Relaxed point defects in TaNi13Al4Pd2 (P4/m)

Each is one defect in a periodic cell, named by the atoms that it adds and removes. Nearby atoms may have rearranged, and its site needn't be the most stable one. Unless it was free, the lattice is the bulk crystal's, which may come from another functional.

One Ni vacancy (Al16Ni51Pd8Ta4, net moment 8.2 μB), relaxed in r2SCAN:
79
Lattice="0 -8.0578 7.1763 -8.0578 0 7.1763 -16.1156 -16.1156 14.3526" pbc="T T T"
Ni -0.828 -1.589 1.794
Ni -4.017 -4.015 3.599
Al -1.662 -3.202 3.597
Ni -4.838 -5.592 5.383
Ni -2.458 -4.842 5.381
Ni -5.594 -3.213 5.376
Ni -5.671 -7.206 7.176
Al -3.198 -6.374 7.176
Al -6.387 -4.841 7.176
Ni -4.03 -4.029 7.176
Ni -7.204 -2.373 7.176
Ni -8.887 -9.668 8.962
Ni -6.453 -8.888 8.965
Pd -4.017 -8.055 8.955
Ni -9.68 -7.23 8.956
Ni -7.234 -6.458 8.966
Ni -4.838 -5.592 8.97
Pd -8.064 -4.023 8.966
Ni -7.217 -10.457 10.746
Ni -10.46 -8.895 10.741
Al -9.72 -11.26 10.756
Al -4.841 -9.719 10.759
Ta -8.064 -8.061 10.751
Ni -5.667 -7.214 10.762
Al -11.271 -6.401 10.765
Ni -8.917 -5.672 10.758
Ni -12.906 -13.632 12.52
Ni -6.47 -8.913 12.523
Ni -10.529 -12.9 12.555
Pd -8.064 -12.081 12.563
Ni -13.647 -11.272 12.559
Ni -11.267 -10.518 12.557
Ni -8.886 -9.647 12.559
Pd -12.075 -8.055 12.574
Ni -9.635 -7.23 12.567
Ta -16.023 -16.099 14.353
Al -11.304 -14.426 14.353
Ni -8.916 -13.73 14.353
Al -14.411 -12.988 14.353
Ni -12.101 -12.1 14.353
Al -9.74 -11.271 14.353
Ni -15.258 -10.457 14.353
Al -12.889 -9.734 14.353
Ni -10.395 -8.885 14.353
Pd -12.153 -16.088 16.076
Ni -17.693 -15.288 16.138
Pd -16.099 -12.107 16.137
Ni -13.647 -11.272 16.147
Ni -11.267 -10.518 16.149
Ni -14.528 -16.971 16.182
Ni -15.256 -14.531 16.156
Ni -12.906 -13.632 16.186
Ni -10.529 -12.9 16.15
Ni -12.075 -20.13 17.929
Al -12.898 -17.777 17.946
Ni -13.725 -15.272 17.943
Al -19.328 -14.459 17.94
Ni -16.974 -13.73 17.948
Ni -15.274 -18.515 17.959
Ni -18.518 -16.953 17.964
Ta -16.122 -16.119 17.954
Al -14.445 -12.901 17.958
Pd -16.099 -20.165 19.745
Ni -19.339 -18.567 19.744
Ni -16.945 -17.726 19.744
Ni -14.511 -16.946 19.741
Ni -17.737 -15.288 19.749
Ni -15.291 -14.516 19.739
Pd -20.211 -16.088 19.806
Ni -16.923 -21.807 21.529
Al -17.786 -19.335 21.529
Al -20.978 -17.797 21.529
Ni -18.512 -16.962 21.529
Ta -16.119 -16.121 21.529
Ni -18.574 -20.958 23.324
Ni -21.709 -19.328 23.33
Ni -19.339 -18.567 23.314
Al -22.503 -20.959 25.099
Ni -23.314 -22.588 26.902
